Relaxed structures from a DFT study of these cases:
- an O vacancy with added NH near the interface of amorphous SiO2 on amorphous InGaZnO4
- an O vacancy near the interface of amorphous SiO2 on amorphous InGaZnO4

They can include metastable forms and reference structures, such as a clean host or a free molecule. Learned potentials proposed many of the starting structures, and made any amorphous part.

A periodic cell (Ga20HIn20NO149Si35Zn20, charge +2), relaxed in HSE06:
246
Lattice="11 0 0 0 11 0 0 0 26.3236" pbc="T T T"
Si 9.309 10.08 0.101
O 4.735 10.297 0.077
O 6.701 1.894 0.207
O 7.619 9.96 0.199
O 9.744 0.553 0.416
Zn 8.835 2.161 0.484
O 4.671 3.75 0.462
O 1.581 7.483 0.508
Zn 0.455 5.817 0.603
Ga 6.268 0.184 0.677
O 2.181 2.514 0.733
O 2.097 10.443 0.809
In 5.409 5.761 0.864
O 9.544 6.037 1.014
O 6.676 7.408 1.095
O 10.008 9.047 1.168
In 8.634 7.601 1.88
Ga 0.937 8.739 1.894
Zn 2.999 3.885 1.977
O 9.077 3.206 2.104
In 1.891 1.01 2.192
O 1.063 4.738 2.203
O 6.059 10.866 2.459
O 4.328 5.396 2.644
Zn 4.611 9.435 2.67
Ga 10.692 3.606 2.836
O 2.713 8.482 2.829
O 10.983 7.497 3.089
O 0.74 10.267 3.137
O 6.033 2.867 3.204
O 0.464 2.025 3.343
O 3.503 10.957 3.341
Zn 7.88 2.446 3.355
O 3.16 2.546 3.441
Zn 3.677 7.008 3.71
O 8.175 8.577 3.654
Ga 5.55 4.529 3.801
Zn 7.407 10.33 3.821
O 7.009 5.634 3.923
Zn 0.808 5.911 3.896
In 5.019 1.245 3.992
Ga 2.244 9.853 4.146
O 8.556 0.865 4.242
O 5.142 8.261 4.213
O 10.336 4.518 4.472
In 10.636 0.625 4.664
Zn 6.85 7.434 4.81
In 9.973 8.181 4.774
O 2.429 6.179 4.947
Ga 2.534 2.224 5.156
In 8.41 4.935 5.33
O 6.166 10.949 5.251
O 1.734 0.581 5.416
O 4.764 4.615 5.476
O 7.261 3.2 5.699
O 2.642 9.051 5.715
O 10.541 9.852 5.747
O 8.619 6.946 5.818
O 4.243 1.923 5.921
Zn 5.056 9.382 5.917
O 0.223 7.026 6.116
O 1.816 3.598 6.182
O 10.072 1.851 6.335
Zn 10.838 3.642 6.295
Ga 3.12 4.96 6.271
In 7.881 1.242 6.356
Ga 1.941 7.537 6.49
Ga 5.609 3.502 6.746
O 6.205 7.977 6.877
O 9.403 4.776 7.278
In 1.962 10.497 7.255
O 3.183 6.443 7.409
Ga 9.995 6.617 7.468
O 8.111 10.496 7.48
Ga 4.468 0.986 7.636
Zn 9.982 9.834 7.609
O 4.256 10.165 7.563
O 6.088 1.838 7.672
O 3.897 3.915 7.914
O 6.408 4.863 7.866
Ga 7.494 8.797 7.906
Zn 5.259 6.638 7.968
O 2.729 1.252 8.235
O 1.628 8.61 8.192
Zn 10.341 1.655 8.344
O 9.198 8.1 8.259
O 8.446 2.219 8.5
O 0.286 10.957 8.476
Ga 2.396 3.008 8.573
Ga 7.933 4.024 8.604
O 0.399 6.13 8.738
O 0.562 3.229 8.796
Ga 6.795 1.463 9.442
In 2.269 6.974 9.395
O 4.38 7.629 9.492
O 6.834 9.075 9.623
Ga 10.785 4.684 9.651
In 4.746 9.625 9.678
O 5.013 0.696 9.756
Zn 4.915 4.213 9.787
O 8.948 4.914 9.886
Zn 0.915 9.647 10.006
O 6.608 3.227 10.101
O 3.18 3.031 10.33
O 3.42 5.616 10.604
O 6.231 5.914 10.7
O 2.858 10.098 10.772
O 7.574 0.674 10.938
In 8.313 9.646 10.929
O 10.268 10.298 10.883
In 3.189 1.1 11.02
O 1.397 7.964 11.143
Ga 7.979 5.846 11.182
Ga 4.757 6.785 11.256
O 0.485 4.952 11.354
O 9.729 2.444 11.474
Zn 2.345 4.291 11.545
O 8.976 7.301 11.677
Ga 10.568 0.85 11.856
In 7.705 2.574 11.897
O 1.288 1.498 11.971
O 4.759 8.48 12.085
In 0.152 6.875 12.398
Zn 10.405 3.861 12.617
O 7.873 4.605 12.576
In 2.708 8.854 12.712
O 7.535 9.476 12.887
O 5.811 2.705 12.989
O 3.656 1.247 13.134
O 4.539 5.765 13.139
O 9.962 0.001 13.464
O 2.48 4.125 13.491
Zn 8.535 7.888 13.545
O 2.188 6.815 13.551
Ga 5.779 9.126 13.563
In 6.159 4.617 13.707
O 10.258 5.505 13.722
O 10.41 8.35 13.739
O 1.416 10.076 13.74
Zn 7.942 0.159 13.831
Si 5.08 1.526 13.841
O 5.928 0.158 13.859
In 1.822 2.028 13.942
Si 3.122 5.556 13.968
O 8.235 2.05 14.088
O 10.831 2.691 14.132
Si 10.893 9.834 14.164
O 6.73 7.62 14.42
O 4.149 9.118 14.54
Si 9.49 2.506 15.021
O 4.787 2.234 15.314
Si 9.836 5.41 15.273
O 9.158 3.983 15.619
O 6.431 5.216 15.592
O 3.559 5.371 15.562
O 8.731 6.579 15.585
Si 7.095 6.665 15.705
O 10.515 9.984 15.748
O 1.915 1.816 15.918
Si 4.067 9.54 16.105
O 9.728 1.469 16.235
O 0.16 5.631 16.159
O 5.417 10.39 16.41
O 7.99 10.564 16.439
O 2.722 10.337 16.456
Si 9.583 10.92 16.659
Si 4.938 2.115 16.916
Si 2.366 0.81 17.05
Si 3.642 5.117 17.139
O 6.671 7.354 17.093
O 4.184 8.292 17.102
O 6.424 1.593 17.242
Si 6.644 10.972 17.263
O 4.66 3.698 17.57
O 3.794 1.321 17.68
O 2.168 4.863 17.696
Si 0.652 5.494 17.673
Si 5.296 7.48 17.934
O 4.528 6.063 18.062
O 9.938 10.707 18.206
O 1.328 0.758 18.269
O 0.705 6.989 18.283
O 10.644 4.552 18.501
H 6.296 3.978 18.623
N 5.385 3.596 18.844
O 6.624 10.483 18.786
Si 10.935 0.653 19.068
O 10.151 2.056 19.212
O 5.769 8.083 19.349
Si 10.4 3.547 19.744
Si 1.242 7.381 19.749
O 2.686 8.106 19.659
Si 5.935 9.596 19.951
O 3.148 3.954 20.325
O 4.407 9.996 20.318
O 0.222 0.029 20.509
Si 4.731 4.019 20.452
O 1.413 5.997 20.549
O 0.246 8.389 20.517
O 0.711 3.476 20.664
O 9.162 4.079 20.652
O 5.167 5.528 20.808
Si 3.379 8.893 20.904
Si 1.83 4.537 21.061
O 6.776 9.729 21.296
Si 0.633 9.731 21.361
O 5.274 3.026 21.594
O 2.217 9.68 21.691
O 4.08 7.769 21.846
Si 5.012 6.478 22.111
Si 8.911 3.988 22.254
O 6.497 6.968 22.435
O 7.679 3.003 22.532
O 2.02 4.673 22.64
O 6.106 0.861 22.756
Si 6.192 2.459 22.825
O 8.909 8.075 22.803
O 10.873 9.789 22.758
Si 6.797 10.395 22.793
O 8.582 5.442 22.921
O 10.264 3.502 22.976
O 8.378 10.642 23.093
Si 7.899 6.894 23.192
O 4.404 5.556 23.317
Si 9.452 9.486 23.414
Si 2.95 5.061 23.888
O 6.127 9.444 23.885
O 5.725 2.953 24.308
Si 10.611 3.487 24.563
O 2.383 6.361 24.679
O 0.747 2.376 24.838
O 2.966 3.705 24.781
O 7.647 6.932 24.798
O 9.674 9.407 24.998
O 2.991 0.928 25.13
O 2.834 9.092 25.072
O 10.926 4.966 25.182
O 9.156 3.217 25.258
Si 2.257 2.376 25.437
In 8.729 5.29 25.646
In 6.223 8.435 25.628
Si 2.769 7.577 25.687
Si 5.934 3.226 25.907
Si 3.147 10.478 25.897
O 6.866 4.556 26.154
O 4.326 7.271 26.151

A periodic cell (Ga20HIn20NO149Si35Zn20, charge +1, net moment 1 μB), relaxed in HSE06:
246
Lattice="11 0 0 0 11 0 0 0 26.3236" pbc="T T T"
O 6.91 4.553 0.029
O 4.797 10.32 0.002
Si 9.337 10.076 0.102
O 7.649 9.968 0.208
O 9.805 0.544 0.394
O 6.76 1.894 0.443
Zn 8.892 2.144 0.534
O 1.573 7.511 0.531
O 4.684 3.749 0.572
Zn 0.458 5.824 0.599
Ga 6.295 0.155 0.731
O 2.191 2.518 0.739
O 2.186 10.47 0.827
In 5.402 5.801 0.907
O 9.552 6.055 1.017
O 6.663 7.455 1.099
O 10.018 9.05 1.184
In 8.622 7.612 1.869
Ga 0.936 8.725 1.927
Zn 3.014 3.885 1.988
O 9.101 3.209 2.136
In 1.921 1.013 2.204
O 1.068 4.739 2.2
O 6.036 10.787 2.493
O 4.33 5.413 2.676
Zn 4.601 9.4 2.742
Ga 10.716 3.603 2.859
O 2.727 8.475 2.859
O 10.99 7.492 3.104
O 0.755 10.267 3.126
O 6.015 2.836 3.219
O 0.477 2.015 3.349
Zn 7.871 2.453 3.357
O 3.506 10.95 3.391
O 3.152 2.546 3.46
O 8.161 8.552 3.653
Ga 5.55 4.508 3.804
Zn 3.671 6.997 3.758
O 7.015 5.606 3.917
Zn 0.806 5.905 3.9
Zn 7.409 10.302 3.851
In 5.034 1.212 4.036
O 8.549 0.852 4.217
Ga 2.231 9.854 4.176
O 5.144 8.227 4.287
O 10.362 4.508 4.497
In 10.626 0.624 4.66
Zn 6.844 7.395 4.845
In 9.946 8.16 4.775
O 2.418 6.139 4.942
Ga 2.542 2.203 5.171
In 8.419 4.92 5.338
O 6.185 10.914 5.291
O 1.719 0.568 5.432
O 4.762 4.588 5.471
O 7.267 3.184 5.665
O 2.623 9.019 5.728
O 10.527 9.841 5.714
O 8.587 6.933 5.818
O 4.236 1.879 5.931
Zn 5.06 9.325 5.99
O 0.178 7.007 6.103
In 7.876 1.244 6.342
O 10.052 1.861 6.318
O 1.853 3.552 6.275
Zn 10.851 3.644 6.337
Ga 3.141 4.978 6.287
Ga 1.879 7.524 6.511
Ga 5.638 3.526 6.756
O 6.238 7.97 6.973
O 9.41 4.775 7.278
In 2 10.488 7.27
O 2.987 6.382 7.447
Ga 9.987 6.615 7.493
O 8.177 10.539 7.474
Zn 10.037 9.824 7.592
O 4.245 10.172 7.577
Ga 4.491 0.993 7.663
O 6.111 1.854 7.665
O 6.521 4.88 7.795
O 3.96 3.887 7.894
Ga 7.529 8.875 7.902
O 1.562 8.622 8.182
O 2.737 1.257 8.261
Zn 10.318 1.645 8.328
O 9.206 8.121 8.251
Ga 2.354 3.035 8.439
Zn 5.694 6.651 8.372
O 0.305 10.988 8.448
O 8.449 2.23 8.534
Ga 7.968 4.031 8.608
O 0.522 3.245 8.727
O 0.351 6.154 8.771
In 2.271 6.965 9.383
Ga 6.795 1.504 9.468
O 4.334 7.669 9.472
O 6.832 9.155 9.604
O 5.013 0.725 9.727
Ga 10.787 4.675 9.661
In 4.743 9.643 9.724
Zn 4.798 4.118 9.765
O 8.953 4.921 9.902
Zn 0.866 9.624 9.96
O 6.556 3.287 10.085
O 3.073 3.061 10.25
O 6.321 6.212 10.417
O 3.512 5.585 10.555
O 2.817 10.11 10.728
O 10.213 10.324 10.79
In 3.079 1.125 10.868
O 7.588 0.741 10.972
In 8.284 9.659 10.952
Ga 7.971 5.907 11.147
O 1.374 7.995 11.082
Ga 4.781 6.815 11.234
O 0.554 4.965 11.319
O 9.72 2.54 11.449
Zn 2.424 4.311 11.581
Ga 10.461 0.885 11.743
O 8.996 7.325 11.676
O 1.202 1.463 11.884
In 7.7 2.677 11.909
O 4.776 8.559 12.005
In 0.154 6.888 12.346
O 7.662 4.713 12.52
Zn 10.662 3.803 12.628
In 2.699 8.942 12.662
O 5.733 2.688 12.925
O 7.565 9.456 12.893
O 3.591 1.146 12.956
O 4.559 5.915 13.054
O 9.913 0.024 13.377
O 2.173 6.971 13.431
O 2.523 4.287 13.476
Ga 5.759 9.144 13.534
Zn 8.542 7.87 13.567
O 5.898 0.119 13.684
Si 4.993 1.452 13.705
In 6.001 4.576 13.722
O 10.294 5.481 13.657
O 10.448 8.385 13.69
O 1.369 10.221 13.74
Zn 7.891 0.195 13.783
In 1.704 1.495 13.928
Si 3.114 5.73 13.91
O 8.225 2.084 14.031
O 10.866 2.609 14.121
Si 10.827 9.881 14.125
O 6.655 7.679 14.421
O 4.083 9.146 14.476
Si 9.487 2.521 14.975
O 4.627 1.991 15.169
Si 9.829 5.436 15.2
O 8.7 6.617 15.406
O 9.166 4.008 15.54
O 6.434 5.228 15.531
O 3.515 5.738 15.488
Si 7.061 6.684 15.652
O 10.428 10.033 15.694
O 1.769 1.637 15.9
Si 4.059 9.498 16.072
O 9.673 1.514 16.218
O 0.083 5.709 16.155
O 5.41 10.355 16.314
O 7.934 10.628 16.407
O 2.711 10.254 16.492
Si 9.517 10.969 16.639
Si 4.815 2.21 16.779
O 4.485 3.75 16.965
Si 3.663 5.12 16.991
O 4.235 8.24 17.039
Si 2.355 0.74 17.07
O 6.317 1.652 17.093
O 6.718 7.309 17.089
Si 6.556 0.052 17.192
O 3.76 1.336 17.619
O 2.164 4.918 17.574
Si 0.662 5.516 17.638
Si 5.316 7.417 17.908
O 4.553 6.004 18.027
O 9.907 10.734 18.172
O 1.35 0.668 18.323
O 0.693 6.998 18.293
O 10.684 4.553 18.499
O 6.555 10.555 18.722
Si 10.93 0.623 19.069
O 10.208 2.058 19.217
H 6.635 3.518 19.316
O 5.772 8.107 19.303
N 5.684 3.175 19.447
O 2.7 8.135 19.634
Si 10.443 3.553 19.745
Si 1.283 7.36 19.74
Si 5.927 9.63 19.889
O 4.409 10.019 20.302
O 3.217 3.869 20.402
O 1.532 5.977 20.515
O 0.139 10.963 20.511
O 0.278 8.326 20.557
O 0.733 3.504 20.696
Si 4.793 3.915 20.716
O 9.175 4.041 20.653
O 5.135 5.487 20.919
Si 3.388 8.915 20.882
Si 1.906 4.519 21.066
O 6.781 9.782 21.238
Si 0.636 9.695 21.362
O 2.224 9.706 21.667
O 4.087 7.801 21.843
O 5.059 3.075 22.072
Si 5.007 6.51 22.15
Si 8.891 3.961 22.248
O 6.507 6.994 22.43
O 7.63 3.008 22.532
O 2.061 4.709 22.657
O 8.936 8.032 22.831
O 10.91 9.74 22.782
Si 6.829 10.374 22.765
O 6.146 0.839 22.856
O 8.568 5.417 22.918
Si 6.196 2.433 23.015
O 10.232 3.467 22.992
O 8.415 10.604 23.06
Si 7.895 6.87 23.198
O 4.418 5.664 23.425
Si 9.478 9.45 23.417
O 6.18 9.385 23.839
Si 2.965 5.096 23.92
O 5.867 2.872 24.541
Si 10.603 3.482 24.57
O 2.348 6.372 24.728
O 0.769 2.402 24.84
O 2.999 3.738 24.819
O 7.624 6.887 24.806
O 9.682 9.384 25.006
O 3.013 0.954 25.121
O 2.846 9.11 25.081
O 10.905 4.968 25.183
O 9.159 3.201 25.293
Si 2.279 2.399 25.443
In 6.22 8.45 25.614
In 8.725 5.276 25.667
Si 2.761 7.6 25.708
Si 3.191 10.504 25.885
Si 5.996 3.211 26.114
O 4.315 7.29 26.179

A periodic cell (Ga20HIn20NO149Si35Zn20), relaxed in HSE06:
246
Lattice="11 0 0 0 11 0 0 0 26.3236" pbc="T T T"
O 6.881 4.563 0.014
Si 9.318 10.088 0.092
O 7.628 9.973 0.176
O 9.764 0.558 0.404
O 6.731 1.904 0.448
O 1.553 7.509 0.52
Zn 8.855 2.16 0.595
O 4.656 3.764 0.573
Zn 0.434 5.819 0.598
Ga 6.282 0.16 0.725
O 2.177 2.519 0.727
O 2.168 10.476 0.814
In 5.384 5.812 0.913
O 9.527 6.065 0.997
O 6.64 7.469 1.102
O 9.996 9.053 1.167
In 8.606 7.617 1.867
Ga 0.928 8.719 1.927
Zn 2.993 3.887 1.991
In 1.912 1.018 2.199
O 9.053 3.231 2.184
O 1.045 4.741 2.196
O 6.039 10.773 2.481
O 4.316 5.416 2.676
Zn 4.607 9.388 2.747
O 2.718 8.47 2.85
Ga 10.689 3.612 2.87
O 10.976 7.489 3.095
O 0.748 10.26 3.115
O 5.986 2.836 3.198
O 0.438 2.006 3.307
O 3.118 2.539 3.447
O 3.507 10.943 3.363
Zn 7.852 2.499 3.466
O 8.158 8.554 3.651
Ga 5.544 4.51 3.799
Zn 3.657 6.996 3.763
O 7.008 5.609 3.928
Zn 0.796 5.907 3.912
Zn 7.407 10.305 3.857
In 5.033 1.202 4.026
O 8.548 0.846 4.237
Ga 2.23 9.86 4.168
O 5.136 8.213 4.282
O 10.355 4.524 4.505
In 10.63 0.623 4.649
In 9.945 8.166 4.775
O 2.413 6.135 4.945
Zn 6.836 7.396 4.858
Ga 2.549 2.201 5.177
O 6.164 10.89 5.273
O 1.727 0.558 5.399
In 8.406 4.944 5.378
O 4.753 4.574 5.461
O 7.293 3.169 5.596
O 2.616 9.014 5.716
O 10.536 9.844 5.713
O 8.585 6.957 5.822
O 4.244 1.875 5.909
Zn 5.06 9.316 5.988
O 0.182 7.017 6.106
O 10.101 1.863 6.306
O 1.86 3.558 6.261
Zn 10.864 3.656 6.339
Ga 3.143 4.975 6.295
In 7.925 1.257 6.359
Ga 1.884 7.527 6.526
Ga 5.641 3.526 6.746
O 6.232 7.955 6.973
O 9.443 4.791 7.286
In 1.993 10.485 7.259
O 2.986 6.378 7.454
Ga 10.011 6.627 7.511
O 8.171 10.521 7.458
O 6.121 1.84 7.605
Zn 10.036 9.83 7.593
O 4.24 10.152 7.568
Ga 4.495 0.974 7.652
O 6.583 4.912 7.683
O 3.985 3.889 7.902
Ga 7.527 8.857 7.901
O 2.733 1.261 8.178
O 1.58 8.621 8.187
Zn 10.353 1.656 8.34
O 9.217 8.129 8.257
O 8.477 2.231 8.445
Zn 5.701 6.628 8.397
O 0.307 10.982 8.45
Ga 2.384 3.02 8.459
Ga 7.959 4.031 8.604
O 0.551 3.256 8.741
O 0.36 6.162 8.788
Ga 6.797 1.489 9.4
In 2.289 6.969 9.405
O 4.351 7.637 9.501
O 6.845 9.125 9.607
O 5.019 0.714 9.674
Ga 10.778 4.68 9.663
In 4.747 9.618 9.715
Zn 4.819 4.084 9.827
O 6.615 3.307 9.93
O 8.945 4.886 9.929
Zn 0.911 9.639 9.991
O 3.109 3.015 10.252
O 6.299 6.135 10.434
O 3.493 5.556 10.57
O 2.851 10.118 10.739
O 7.656 0.725 10.829
In 8.337 9.702 10.908
O 10.298 10.345 10.861
In 3.145 1.116 10.999
O 1.385 7.988 11.098
Ga 7.934 5.83 11.222
O 0.53 4.964 11.328
Ga 4.783 6.729 11.316
O 9.771 2.497 11.448
Zn 2.367 4.281 11.527
O 8.986 7.256 11.684
In 7.744 2.647 11.814
Ga 10.588 0.887 11.864
O 1.284 1.579 11.995
O 4.753 8.483 12.055
O 5.73 2.49 12.353
In 0.132 6.896 12.356
Zn 10.569 3.829 12.626
O 7.606 4.622 12.576
In 2.699 8.9 12.722
O 7.573 9.482 12.82
O 3.616 1.126 13.062
O 4.574 5.703 13.073
O 9.933 0.03 13.429
O 2.199 6.847 13.388
Si 5.124 1.534 13.54
O 2.467 4.162 13.458
Zn 8.512 7.893 13.534
Ga 5.757 9.187 13.527
O 5.932 0.127 13.676
O 10.257 5.486 13.668
O 10.405 8.373 13.706
O 1.376 10.115 13.743
Zn 7.913 0.19 13.784
In 5.967 4.22 13.889
Si 3.129 5.613 13.898
In 1.923 2.056 13.998
O 8.237 2.09 14.013
Si 10.849 9.861 14.15
O 10.87 2.675 14.153
O 6.665 7.758 14.405
O 4.085 9.192 14.505
O 5.113 2.544 14.771
Si 9.479 2.538 14.98
Si 9.767 5.445 15.205
O 8.66 6.632 15.418
O 9.109 4.013 15.549
O 6.364 5.299 15.521
O 3.433 5.628 15.485
Si 7.013 6.725 15.622
O 10.4 10.013 15.716
O 2.103 1.977 15.968
Si 4.062 9.653 16.072
O 9.726 1.532 16.215
O 0.032 5.698 16.159
O 5.404 10.525 16.276
O 7.918 10.735 16.444
O 2.761 10.49 16.496
Si 9.521 10.991 16.646
Si 3.602 5.104 17.014
O 6.66 7.394 17.045
Si 2.488 0.972 17.132
O 4.366 3.709 17.073
O 4.212 8.416 17.083
Si 6.53 0.151 17.217
O 6.327 1.749 17.323
O 2.101 4.966 17.628
Si 0.591 5.527 17.648
Si 4.989 2.497 17.914
Si 5.267 7.484 17.87
O 3.811 1.386 17.982
O 4.477 6.088 17.964
O 1.294 0.887 18.22
O 9.927 10.758 18.181
O 0.582 7.012 18.301
O 10.615 4.557 18.511
O 6.496 10.538 18.716
Si 10.94 0.69 19.04
O 10.123 2.067 19.276
O 5.738 8.089 19.308
N 5.521 3.051 19.44
H 6.495 2.841 19.605
O 2.624 8.133 19.616
Si 1.197 7.379 19.734
Si 10.376 3.572 19.765
Si 5.883 9.612 19.883
O 4.364 9.984 20.321
O 3.153 3.917 20.391
O 0.267 0.007 20.455
O 1.436 6.007 20.537
O 0.207 8.365 20.546
O 0.674 3.525 20.709
Si 4.732 3.844 20.696
O 9.12 4.073 20.683
O 5.19 5.392 20.907
Si 3.351 8.861 20.873
Si 1.841 4.55 21.067
O 6.742 9.786 21.232
Si 0.627 9.72 21.341
O 2.201 9.625 21.71
O 4.062 7.711 21.779
O 4.966 3.067 22.103
Si 5.011 6.445 22.106
Si 8.834 3.965 22.273
O 6.493 6.976 22.411
O 7.549 3.034 22.528
O 2.015 4.723 22.657
O 10.847 9.818 22.73
O 8.914 8.044 22.836
Si 6.772 10.373 22.757
O 6.092 0.84 22.852
Si 6.122 2.435 23.021
O 10.164 3.435 23.013
O 8.549 5.419 22.975
O 8.353 10.611 23.07
Si 7.869 6.884 23.204
O 4.403 5.634 23.399
Si 9.444 9.478 23.402
O 6.121 9.373 23.821
Si 2.947 5.092 23.905
O 5.821 2.862 24.553
Si 10.568 3.469 24.584
O 2.345 6.371 24.719
O 0.744 2.395 24.836
O 2.975 3.733 24.804
O 7.59 6.915 24.81
O 9.687 9.422 24.987
O 2.989 0.953 25.104
O 2.829 9.11 25.074
O 10.883 4.963 25.174
O 9.138 3.198 25.334
Si 2.256 2.397 25.433
In 6.187 8.462 25.612
In 8.698 5.283 25.651
Si 2.745 7.6 25.702
Si 3.173 10.507 25.874
Si 5.967 3.217 26.12
O 4.297 7.295 26.178
O 4.781 10.331 26.309
